Relaxed structures: Fm-3m LiBr(100) on I-42d AgAlTe2(101)

9 cells of LiBr(100) on 3 of AgAlTe2(101), with [01-2] along [1-3-1]; the film is strained by +1.3% and −4.2% in the plane and +1.1% along its normal. The learned potential PET-MAD placed the film on the substrate, for up to three pairs of terminations. DFT then relaxed up to 6 Å on each side of the interface, with the rest of the substrate held and the rest of the film rigid, and the same atoms of each slab alone.

The interface (24 Ag, 24 Al, 63 Br, 63 Li and 48 Te atoms), relaxed in r2SCAN+rVV10:
222
Lattice="9.5066 6.7986 0 -9.5066 6.7986 0 0 0 53.76" pbc="T T F"
Te -2.223 3.923 6.524
Te 4.115 3.923 6.524
Te 0.946 10.721 6.524
Ag -0.236 2.425 7.341
Ag -3.405 9.223 7.341
Ag 2.933 9.223 7.341
Ag -6.717 5.281 7.994
Ag -0.379 5.281 7.994
Ag 5.958 5.281 7.994
Te -7.758 7.901 8.454
Te -1.42 7.901 8.454
Te 4.918 7.901 8.454
Al -3.079 3.264 8.871
Al 3.259 3.264 8.871
Al 0.09 10.063 8.871
Te -4.579 5.293 9.693
Te 1.759 5.293 9.693
Te -1.41 12.092 9.693
Al 0.016 0.611 10.372
Al -3.153 7.41 10.372
Al 3.185 7.41 10.372
Te -1.575 2.606 10.944
Te -4.743 9.405 10.944
Te 1.594 9.405 10.944
Ag -6.338 4.735 11.775
Ag 0 4.735 11.775
Ag 6.338 4.735 11.775
Te -8.051 6.804 12.476
Te -1.713 6.804 12.476
Te 4.625 6.804 12.476
Ag -6.338 8.873 13.177
Ag 0 8.873 13.177
Ag 6.338 8.873 13.177
Te -4.753 4.203 13.992
Te 1.584 4.203 13.992
Te -1.584 11.002 13.992
Al -3.169 6.212 14.579
Al 3.169 6.212 14.579
Al 0 13.011 14.579
Te -1.456 1.482 15.28
Te -4.625 8.281 15.28
Te 1.713 8.281 15.28
Al 0 3.551 15.981
Al -3.169 10.35 15.981
Al 3.169 10.35 15.981
Te -1.584 5.56 16.568
Te 4.753 5.56 16.568
Te 1.584 12.359 16.568
Ag -6.338 7.689 17.382
Ag 0 7.689 17.382
Ag 6.338 7.689 17.382
Te 1.456 2.959 18.083
Te -1.713 9.758 18.083
Te 4.625 9.758 18.083
Ag -3.169 5.028 18.784
Ag 3.169 5.028 18.784
Ag 0 11.827 18.784
Te -4.753 7.157 19.599
Te 1.584 7.157 19.599
Te 7.922 7.157 19.599
Al 0 2.368 20.186
Al -3.169 9.166 20.186
Al 3.169 9.166 20.186
Te -1.456 4.436 20.887
Te 4.882 4.436 20.887
Te 1.713 11.235 20.887
Al -6.338 6.505 21.588
Al 0 6.505 21.588
Al 6.338 6.505 21.588
Te 1.584 1.716 22.175
Te -1.584 8.514 22.175
Te 4.753 8.514 22.175
Ag 3.153 3.871 23.009
Ag -3.169 3.859 23.062
Ag 0.073 10.596 23.063
Te -4.946 5.918 23.728
Te 7.781 5.865 23.664
Te 1.476 5.984 23.678
Ag 0.174 0.929 24.429
Ag -3.059 7.87 24.441
Ag 3.373 7.906 24.52
Te -1.362 3.213 25.076
Te -4.693 10.037 25.147
Te 1.679 10.005 25.264
Al 6.346 5.296 25.778
Al 0.008 5.393 25.765
Al -6.408 5.366 25.861
Al -3.507 2.779 26.375
Te -1.572 7.262 26.698
Te -7.915 7.321 26.771
Te 4.906 7.29 26.767
Al 3.1 2.659 27.022
Al -0.176 9.425 27.01
Te -4.563 4.748 27.593
Te 1.756 4.822 27.582
Te -1.418 11.574 27.613
Br -5.208 8.741 29.045
Br 0.604 8.893 29.505
Li -7.715 7.535 29.984
Li 1.021 5.595 30.173
Li -4.281 4.964 30.526
Li -0.22 11.427 30.5
Br -1.661 5.714 30.62
Li -1.847 8.318 30.552
Li 3.15 9.084 30.645
Br -6.94 5.087 30.664
Br 3.548 6.368 30.729
Br 8.776 7.134 30.72
Br 5.756 9.299 30.734
Li 4.026 3.842 30.823
Li 6.201 6.619 30.854
Br -2.806 10.737 30.944
Li -1.166 2.947 30.966
Br 1.419 3.203 30.965
Li 2.506 11.72 33.308
Br -4.339 5.261 33.399
Li -1.675 5.608 33.353
Li 3.531 6.353 33.381
Li 8.902 7.073 33.4
Br -2.204 8.197 33.438
Br 2.992 9.037 33.37
Li 5.668 9.362 33.434
Br -0.089 11.197 33.43
Li 1.454 3.296 33.536
Br 4.107 3.645 33.518
Br 0.925 6.011 33.506
Br 6.2 6.713 33.533
Li -2.744 10.854 33.497
Br -1.22 2.966 33.563
Br -7.496 7.468 33.586
Li -4.909 7.829 33.72
Li 0.417 8.589 33.721
Li -1.179 2.945 36.256
Br 1.461 3.322 36.256
Li 4.102 3.7 36.256
Li -4.348 5.211 36.256
Br -1.707 5.588 36.256
Li 0.933 5.966 36.256
Br 3.574 6.344 36.256
Li 6.215 6.721 36.256
Br 8.855 7.099 36.256
Li -7.517 7.477 36.256
Br -4.876 7.855 36.256
Li -2.236 8.232 36.256
Br 0.405 8.61 36.256
Li 3.046 8.988 36.256
Br 5.687 9.365 36.256
Br -2.764 10.876 36.256
Li -0.123 11.254 36.256
Br 2.518 11.632 36.256
Br -1.179 2.945 39.008
Li 1.461 3.322 39.008
Br 4.102 3.7 39.008
Br -4.348 5.211 39.008
Li -1.707 5.588 39.008
Br 0.933 5.966 39.008
Li 3.574 6.344 39.008
Br 6.215 6.721 39.008
Li 8.855 7.099 39.008
Br -7.517 7.477 39.008
Li -4.876 7.855 39.008
Br -2.236 8.232 39.008
Li 0.405 8.61 39.008
Br 3.046 8.988 39.008
Li 5.687 9.365 39.008
Li -2.764 10.876 39.008
Br -0.123 11.254 39.008
Li 2.518 11.632 39.008
Li -1.179 2.945 41.76
Br 1.461 3.322 41.76
Li 4.102 3.7 41.76
Li -4.348 5.211 41.76
Br -1.707 5.588 41.76
Li 0.933 5.966 41.76
Br 3.574 6.344 41.76
Li 6.215 6.721 41.76
Br 8.855 7.099 41.76
Li -7.517 7.477 41.76
Br -4.876 7.855 41.76
Li -2.236 8.232 41.76
Br 0.405 8.61 41.76
Li 3.046 8.988 41.76
Br 5.687 9.365 41.76
Br -2.764 10.876 41.76
Li -0.123 11.254 41.76
Br 2.518 11.632 41.76
Br -1.172 2.943 44.465
Br 4.109 3.698 44.465
Br -4.341 5.209 44.465
Br 0.94 5.964 44.465
Br 6.222 6.72 44.465
Br -7.51 7.475 44.465
Br -2.229 8.23 44.465
Br 3.053 8.986 44.465
Br -0.116 11.252 44.465
Li 1.475 3.327 44.554
Li -1.694 5.593 44.554
Li 3.588 6.349 44.554
Li 8.869 7.104 44.554
Li -4.863 7.859 44.554
Li 0.419 8.615 44.554
Li 5.7 9.37 44.554
Li -2.75 10.881 44.554
Li 2.532 11.636 44.554
Li -1.184 2.949 47.033
Li 4.097 3.704 47.033
Li -4.353 5.215 47.033
Li 0.928 5.971 47.033
Li 6.21 6.726 47.033
Li -7.522 7.481 47.033
Li -2.24 8.237 47.033
Li 3.041 8.992 47.033
Li -0.128 11.258 47.033
Br 1.457 3.324 47.278
Br -1.712 5.59 47.278
Br 3.57 6.345 47.278
Br 8.851 7.101 47.278
Br -4.881 7.856 47.278
Br 0.401 8.612 47.278
Br 5.682 9.367 47.278
Br -2.768 10.878 47.278
Br 2.513 11.633 47.278

The strained slab of Fm-3m LiBr(100) alone (63 Br and 63 Li atoms), relaxed in r2SCAN+rVV10:
126
Lattice="9.5066 6.7986 0 -9.5066 6.7986 0 0 0 30.24" pbc="T T F"
Br 1.459 3.302 6.847
Br -1.707 5.57 6.844
Br 3.572 6.329 6.846
Br 8.853 7.083 6.845
Br 0.404 8.594 6.85
Br 5.685 9.345 6.845
Br -2.767 10.857 6.847
Br 2.515 11.617 6.846
Br -4.877 7.838 6.853
Li -1.183 2.924 7.096
Li 4.092 3.69 7.102
Li -4.353 5.203 7.097
Li 0.928 5.962 7.097
Li 6.215 6.709 7.097
Li -7.51 7.467 7.1
Li -2.239 8.215 7.1
Li 3.042 8.976 7.099
Li -0.131 11.239 7.099
Li 1.458 3.309 9.553
Li -1.71 5.573 9.555
Li 3.572 6.331 9.557
Li 8.852 7.087 9.553
Li -4.877 7.843 9.57
Li 0.402 8.599 9.575
Li 5.685 9.351 9.553
Li -2.768 10.865 9.55
Li 2.515 11.62 9.554
Br -1.181 2.929 9.665
Br 4.1 3.684 9.667
Br -4.349 5.195 9.664
Br 0.931 5.951 9.662
Br 6.212 6.706 9.665
Br -7.518 7.462 9.665
Br -2.236 8.217 9.666
Br 3.044 8.973 9.665
Br -0.125 11.239 9.665
Li -1.183 2.929 12.373
Br 1.458 3.307 12.373
Li 4.099 3.684 12.373
Li -4.351 5.195 12.373
Br -1.711 5.573 12.373
Li 0.93 5.95 12.373
Br 3.571 6.328 12.373
Li 6.212 6.706 12.373
Br 8.852 7.083 12.373
Li -7.52 7.461 12.373
Br -4.88 7.839 12.373
Li -2.239 8.217 12.373
Br 0.402 8.594 12.373
Li 3.043 8.972 12.373
Br 5.683 9.35 12.373
Br -2.767 10.861 12.373
Li -0.126 11.238 12.373
Br 2.514 11.616 12.373
Br -1.183 2.929 15.125
Li 1.458 3.307 15.125
Br 4.099 3.684 15.125
Br -4.351 5.195 15.125
Li -1.711 5.573 15.125
Br 0.93 5.95 15.125
Li 3.571 6.328 15.125
Br 6.212 6.706 15.125
Li 8.852 7.083 15.125
Br -7.52 7.461 15.125
Li -4.88 7.839 15.125
Br -2.239 8.217 15.125
Li 0.402 8.594 15.125
Br 3.043 8.972 15.125
Li 5.683 9.35 15.125
Li -2.767 10.861 15.125
Br -0.126 11.238 15.125
Li 2.514 11.616 15.125
Li -1.183 2.929 17.877
Br 1.458 3.307 17.877
Li 4.099 3.684 17.877
Li -4.351 5.195 17.877
Br -1.711 5.573 17.877
Li 0.93 5.95 17.877
Br 3.571 6.328 17.877
Li 6.212 6.706 17.877
Br 8.852 7.083 17.877
Li -7.52 7.461 17.877
Br -4.88 7.839 17.877
Li -2.239 8.217 17.877
Br 0.402 8.594 17.877
Li 3.043 8.972 17.877
Br 5.683 9.35 17.877
Br -2.767 10.861 17.877
Li -0.126 11.238 17.877
Br 2.514 11.616 17.877
Br -1.176 2.927 20.583
Br 4.106 3.682 20.583
Br -4.345 5.193 20.583
Br 0.937 5.948 20.583
Br 6.218 6.704 20.583
Br -7.513 7.459 20.583
Br -2.232 8.215 20.583
Br 3.05 8.97 20.583
Br -0.119 11.236 20.583
Li 1.472 3.311 20.672
Li -1.697 5.577 20.672
Li 3.584 6.333 20.672
Li 8.866 7.088 20.672
Li -4.866 7.844 20.672
Li 0.416 8.599 20.672
Li 5.697 9.354 20.672
Li -2.753 10.865 20.672
Li 2.528 11.621 20.672
Li -1.187 2.933 23.151
Li 4.094 3.689 23.151
Li -4.356 5.199 23.151
Li 0.925 5.955 23.151
Li 6.207 6.71 23.151
Li -7.525 7.466 23.151
Li -2.244 8.221 23.151
Li 3.038 8.976 23.151
Li -0.131 11.243 23.151
Br 1.454 3.308 23.396
Br -1.715 5.574 23.396
Br 3.566 6.33 23.396
Br 8.848 7.085 23.396
Br -4.884 7.84 23.396
Br 0.397 8.596 23.396
Br 5.679 9.351 23.396
Br -2.772 10.862 23.396
Br 2.51 11.617 23.396

The interface (24 Ag, 24 Al, 63 Br, 63 Li and 48 Te atoms), relaxed in r2SCAN+rVV10:
222
Lattice="9.5066 6.7986 0 -9.5066 6.7986 0 0 0 53.76" pbc="T T F"
Te -7.851 7.977 6.575
Te -1.513 7.977 6.575
Te 4.825 7.977 6.575
Te -4.704 5.383 7.533
Te 1.634 5.383 7.533
Te -1.535 12.182 7.533
Al -3.585 3.091 7.827
Al 2.753 3.091 7.827
Al -0.416 9.89 7.827
Al 0.004 0.51 8.452
Al -3.165 7.308 8.452
Al 3.173 7.308 8.452
Te -1.454 2.64 9.181
Te -4.623 9.439 9.181
Te 1.715 9.439 9.181
Ag -6.191 4.862 9.83
Ag 0.147 4.862 9.83
Ag 6.484 4.862 9.83
Te -8.073 6.777 10.602
Te -1.735 6.777 10.602
Te 4.602 6.777 10.602
Ag -6.358 8.859 11.28
Ag -0.02 8.859 11.28
Ag 6.318 8.859 11.28
Te -4.753 4.203 12.123
Te 1.584 4.203 12.123
Te -1.584 11.002 12.123
Al -3.169 6.212 12.71
Al 3.169 6.212 12.71
Al 0 13.011 12.71
Te -1.456 1.482 13.411
Te -4.625 8.281 13.411
Te 1.713 8.281 13.411
Al 0 3.551 14.112
Al -3.169 10.35 14.112
Al 3.169 10.35 14.112
Te -1.584 5.56 14.699
Te 4.753 5.56 14.699
Te 1.584 12.359 14.699
Ag -6.338 7.689 15.514
Ag 0 7.689 15.514
Ag 6.338 7.689 15.514
Te 1.456 2.959 16.215
Te -1.713 9.758 16.215
Te 4.625 9.758 16.215
Ag -3.169 5.028 16.916
Ag 3.169 5.028 16.916
Ag 0 11.827 16.916
Te -4.753 7.157 17.73
Te 1.584 7.157 17.73
Te 7.922 7.157 17.73
Al 0 2.368 18.317
Al -3.169 9.166 18.317
Al 3.169 9.166 18.317
Te -1.456 4.436 19.018
Te 4.882 4.436 19.018
Te 1.713 11.235 19.018
Al -6.338 6.505 19.719
Al 0 6.505 19.719
Al 6.338 6.505 19.719
Te 1.584 1.716 20.306
Te -1.584 8.514 20.306
Te 4.753 8.514 20.306
Ag -3.169 3.845 21.121
Ag 3.169 3.845 21.121
Ag 0 10.643 21.121
Te -4.882 5.913 21.822
Te 1.456 5.913 21.822
Te 7.794 5.913 21.822
Ag 0 1.184 22.523
Ag -3.169 7.982 22.523
Ag 3.169 7.982 22.523
Te -1.545 3.341 23.312
Te -4.734 10.115 23.334
Te 1.615 10.139 23.318
Al 6.352 5.305 23.945
Al -6.316 5.329 23.95
Al 0.056 5.311 23.958
Te -7.739 7.449 24.599
Te -1.376 7.431 24.552
Te 4.911 7.417 24.574
Al -3.091 2.664 25.317
Al 0.068 9.517 25.338
Al 3.292 2.672 25.406
Te -4.646 4.734 25.901
Te 1.75 4.786 25.925
Te -1.509 11.554 25.926
Ag -0.313 0.527 26.328
Ag -3.415 7.279 26.301
Ag 2.874 7.418 26.364
Ag -0.121 3.411 27.18
Ag 3.152 10.186 27.448
Ag -2.968 9.959 27.527
Te -2.24 1.932 27.62
Te 0.911 8.768 27.638
Te -5.293 8.656 27.659
Br -1.923 9.623 30.367
Br 3.483 10.331 30.467
Br 0.241 12.626 30.525
Br -0.804 4.324 30.638
Br 4.452 5.094 30.595
Br -3.968 6.557 30.64
Li 0.769 9.97 30.621
Li -4.58 9.244 30.708
Br 2.261 2.071 30.792
Li -3.412 3.919 30.848
Li -6.625 6.243 30.813
Li -1.339 6.962 30.843
Br 1.327 7.284 30.847
Li -0.325 1.657 30.901
Li 1.836 4.688 30.916
Li 7.107 5.447 30.854
Li 3.94 7.689 30.93
Br 6.562 8.051 30.973
Li 0.245 12.612 33.337
Li -0.813 4.31 33.409
Li 4.468 5.056 33.365
Br -6.626 6.174 33.437
Li -3.992 6.587 33.358
Br -4.501 9.22 33.416
Br 0.757 9.996 33.379
Br -0.286 1.654 33.522
Li 2.348 2.047 33.453
Br -3.47 3.96 33.482
Br 1.828 4.683 33.521
Br 7.125 5.387 33.47
Br -1.364 6.981 33.463
Li 1.291 7.34 33.472
Br 3.922 7.722 33.53
Li 6.577 8.087 33.546
Li -1.876 9.595 33.524
Li 3.403 10.353 33.48
Li -0.29 1.665 36.218
Br 2.35 2.043 36.218
Li -3.459 3.932 36.218
Br -0.818 4.309 36.218
Li 1.822 4.687 36.218
Br 4.463 5.065 36.218
Li 7.104 5.442 36.218
Li -6.628 6.198 36.218
Br -3.987 6.575 36.218
Li -1.347 6.953 36.218
Br 1.294 7.331 36.218
Li 3.935 7.708 36.218
Br 6.576 8.086 36.218
Li -4.515 9.219 36.218
Br -1.875 9.597 36.218
Li 0.766 9.975 36.218
Br 3.407 10.352 36.218
Br 0.238 12.619 36.218
Br -0.29 1.665 38.97
Li 2.35 2.043 38.97
Br -3.459 3.932 38.97
Li -0.818 4.309 38.97
Br 1.822 4.687 38.97
Li 4.463 5.065 38.97
Br 7.104 5.442 38.97
Br -6.628 6.198 38.97
Li -3.987 6.575 38.97
Br -1.347 6.953 38.97
Li 1.294 7.331 38.97
Br 3.935 7.708 38.97
Li 6.576 8.086 38.97
Br -4.515 9.219 38.97
Li -1.875 9.597 38.97
Br 0.766 9.975 38.97
Li 3.407 10.352 38.97
Li 0.238 12.619 38.97
Li -0.29 1.665 41.722
Br 2.35 2.043 41.722
Li -3.459 3.932 41.722
Br -0.818 4.309 41.722
Li 1.822 4.687 41.722
Br 4.463 5.065 41.722
Li 7.104 5.442 41.722
Li -6.628 6.198 41.722
Br -3.987 6.575 41.722
Li -1.347 6.953 41.722
Br 1.294 7.331 41.722
Li 3.935 7.708 41.722
Br 6.576 8.086 41.722
Li -4.515 9.219 41.722
Br -1.875 9.597 41.722
Li 0.766 9.975 41.722
Br 3.407 10.352 41.722
Br 0.238 12.619 41.722
Br -0.283 1.663 44.427
Br -3.452 3.93 44.427
Br 1.829 4.685 44.427
Br 7.111 5.44 44.427
Br -6.621 6.196 44.427
Br -1.34 6.951 44.427
Br 3.942 7.707 44.427
Br -4.509 9.217 44.427
Br 0.773 9.973 44.427
Li 2.364 2.048 44.516
Li -0.805 4.314 44.516
Li 4.477 5.069 44.516
Li -3.974 6.58 44.516
Li 1.308 7.336 44.516
Li 6.589 8.091 44.516
Li -1.861 9.602 44.516
Li 3.421 10.357 44.516
Li 0.252 12.623 44.516
Li -0.295 1.67 46.995
Li -3.464 3.936 46.995
Li 1.818 4.691 46.995
Li 7.099 5.447 46.995
Li -6.633 6.202 46.995
Li -1.351 6.958 46.995
Li 3.93 7.713 46.995
Li -4.52 9.224 46.995
Li 0.761 9.979 46.995
Br 2.346 2.045 47.24
Br -0.823 4.311 47.24
Br 4.458 5.066 47.24
Br -3.992 6.577 47.24
Br 1.29 7.332 47.24
Br 6.571 8.088 47.24
Br -1.879 9.599 47.24
Br 3.402 10.354 47.24
Br 0.233 12.62 47.24
